Relaxed structures: P6/mmm LaGa2(10-12) on Fm-3m NbN(100)

1 cell of LaGa2(10-12) on 4 of NbN(100), with [1-210] along [001]; the film is strained by +2.8% and +1.8% in the plane and −1.8% along its normal. The learned potential PET-MAD placed the film on the substrate, for up to three pairs of terminations. DFT then relaxed up to 6 Å on each side of the interface, with the rest of the substrate held and the rest of the film rigid, and the same atoms of each slab alone.

The interface (14 Ga, 7 La, 24 N and 24 Nb atoms), relaxed in r2SCAN+rVV10:
69
Lattice="3.1143 3.1143 0 -6.2286 6.2286 0 0 0 38.4" pbc="T T F"
N -3.106 3.116 6.857
N 0.008 3.116 6.857
N -6.221 6.23 6.857
N -3.106 6.23 6.857
Nb -1.551 1.558 7.132
Nb -4.666 4.672 7.132
Nb -1.551 4.672 7.132
Nb -4.666 7.786 7.132
Nb 0.001 0.001 9.054
Nb -3.113 3.116 9.054
Nb 0.001 3.116 9.054
Nb -3.114 6.23 9.054
N -1.556 1.559 9.242
N 1.558 1.559 9.242
N -4.67 4.673 9.242
N -1.556 4.673 9.242
N 0 0 11.408
Nb -1.557 1.557 11.408
Nb 1.557 1.557 11.408
N -3.114 3.114 11.408
N 0 3.114 11.408
Nb -4.671 4.671 11.408
Nb -1.557 4.671 11.408
N -3.114 6.229 11.408
N -1.73 4.665 13.529
N -1.553 7.611 13.549
N 1.596 1.748 13.63
Nb 0.03 3.29 13.563
Nb 0.002 6.031 13.583
Nb -3.307 6.231 13.569
Nb -6.029 6.251 13.577
N -1.371 1.589 13.654
N -3.063 3.279 15.695
Nb -1.371 4.706 15.655
Nb -4.644 4.831 15.729
N -2.955 6.265 15.736
N 0.026 3.027 15.783
N 3.032 3.151 15.797
Nb 1.489 4.693 15.901
Nb -4.638 7.723 15.869
N -1.591 4.707 17.811
Nb 0.063 6.142 17.824
Nb -3.223 6.295 17.829
Nb 0.07 3.096 17.91
N -1.526 7.748 17.907
Nb -6.14 6.187 17.979
N 1.556 1.599 18.126
N -1.475 1.52 18.165
Ga -1.384 4.554 19.912
Ga -3.813 3.883 20.512
La -1.555 1.614 20.735
Ga -5.611 5.678 20.952
Ga 1.552 1.626 22.105
La -2.508 5.686 22.621
Ga -0.057 3.235 23.241
Ga -2.435 2.499 23.807
La -0.071 0.133 24.403
Ga -3.948 4.014 25.116
Ga -3.151 6.331 25.741
La -0.8 3.98 26.365
Ga 1.524 1.647 26.991
Ga -0.777 0.833 27.66
La -4.686 4.751 28.104
Ga -2.344 2.399 28.863
Ga -1.584 4.754 29.493
La 0.749 2.423 30.085
Ga -3.186 6.358 30.834
Ga -5.682 5.741 30.994
La -3.334 3.389 31.605

The strained slab of P6/mmm LaGa2(10-12) alone (14 Ga and 7 La atoms), relaxed in r2SCAN+rVV10:
21
Lattice="3.1143 3.1143 0 -6.2286 6.2286 0 0 0 25.6" pbc="T T F"
Ga -1.333 4.638 6.926
Ga -3.745 3.936 7.473
La -1.538 1.729 7.579
Ga -5.461 5.651 8.434
Ga 1.519 1.784 9.055
La -2.509 5.815 9.618
Ga -0.169 3.474 9.929
Ga -2.39 2.581 10.843
La -0.132 0.323 11.404
Ga -3.97 4.163 12.062
Ga -3.173 6.479 12.686
La -0.822 4.128 13.31
Ga 1.502 1.796 13.936
Ga -0.799 0.982 14.605
La -4.708 4.899 15.05
Ga -2.365 2.548 15.808
Ga -1.606 4.903 16.438
La 0.727 2.571 17.03
Ga -3.208 6.506 17.779
Ga -5.704 5.89 17.939
La -3.356 3.538 18.55

The interface (14 Ga, 7 La, 24 N and 24 Nb atoms), relaxed in r2SCAN+rVV10:
69
Lattice="3.1143 3.1143 0 -6.2286 6.2286 0 0 0 38.4" pbc="T T F"
N -3.106 3.116 6.854
N 0.008 3.116 6.854
N -6.221 6.23 6.854
N -3.106 6.23 6.854
Nb -1.551 1.558 7.129
Nb -4.666 4.672 7.129
Nb -1.551 4.672 7.129
Nb -4.666 7.786 7.129
Nb 0.001 0.001 9.052
Nb -3.113 3.116 9.052
Nb 0.001 3.116 9.052
Nb -3.114 6.23 9.052
N -1.556 1.559 9.239
N 1.558 1.559 9.239
N -4.67 4.673 9.239
N -1.556 4.673 9.239
N 0 0 11.405
Nb -1.557 1.557 11.405
Nb 1.557 1.557 11.405
N -3.114 3.114 11.405
N 0 3.114 11.405
Nb -4.671 4.671 11.405
Nb -1.557 4.671 11.405
N -3.114 6.229 11.405
N -1.571 1.712 13.538
Nb 0.17 3.097 13.56
Nb 2.95 3.082 13.576
Nb -3.13 3.316 13.565
N -1.394 4.668 13.561
Nb -3.152 6.027 13.563
N -4.704 7.603 13.621
N -1.748 7.738 13.672
N -0.175 3.107 15.652
Nb 1.545 4.497 15.718
N -0.005 6.09 15.701
Nb 1.555 1.644 15.816
Nb -1.714 4.689 15.752
N -6.124 6.21 15.814
N -3.165 6.313 15.828
Nb -4.623 4.644 15.916
Nb 0.152 2.944 17.705
Nb -0.134 6.353 17.828
N -1.524 4.601 17.919
N 1.514 4.66 17.901
Nb -3.156 6.191 18.036
Nb -3.134 9.289 17.987
N -4.666 7.711 18.097
N -1.618 7.776 18.243
La -0.915 4.028 20.217
Ga -4.522 7.606 20.395
Ga 2.486 3.715 21.107
La -1.463 7.664 21.332
Ga 0.904 5.311 22.428
Ga -1.459 4.558 23.11
La 0.903 2.189 23.565
Ga -3.041 6.133 24.087
Ga -2.154 8.363 24.843
La 0.175 6.033 25.485
Ga 2.525 3.684 26.112
Ga 0.208 2.886 26.736
La -3.654 6.755 27.315
Ga -1.373 4.462 27.977
Ga -0.503 6.707 28.846
La 1.821 4.389 29.123
Ga -2.205 8.407 29.719
Ga -4.593 7.68 30.244
La -2.257 5.345 31.097
Ga -0.077 3.166 31.233
Ga 0.63 5.574 31.755

The strained slab of P6/mmm LaGa2(10-12) alone (14 Ga and 7 La atoms), relaxed in r2SCAN+rVV10:
21
Lattice="3.1143 3.1143 0 -6.2286 6.2286 0 0 0 25.6" pbc="T T F"
La -0.496 3.894 6.847
Ga -4.366 7.764 7.476
Ga -0.625 0.908 7.681
La -4.533 4.817 8.473
Ga -2.181 2.465 9.074
Ga -1.411 4.809 9.714
La 0.929 2.47 10.426
Ga -2.974 6.373 10.915
Ga -5.252 5.536 11.615
La -2.892 3.175 12.286
Ga -0.542 0.826 12.913
Ga 0.255 3.143 13.537
La -3.607 7.011 14.116
Ga -1.326 4.718 14.778
Ga -3.57 3.848 15.648
La -1.246 1.531 15.924
Ga -5.272 5.549 16.52
Ga 1.683 1.708 17.045
La -2.21 5.601 17.898
Ga -0.03 3.422 18.034
Ga -2.437 2.716 18.556
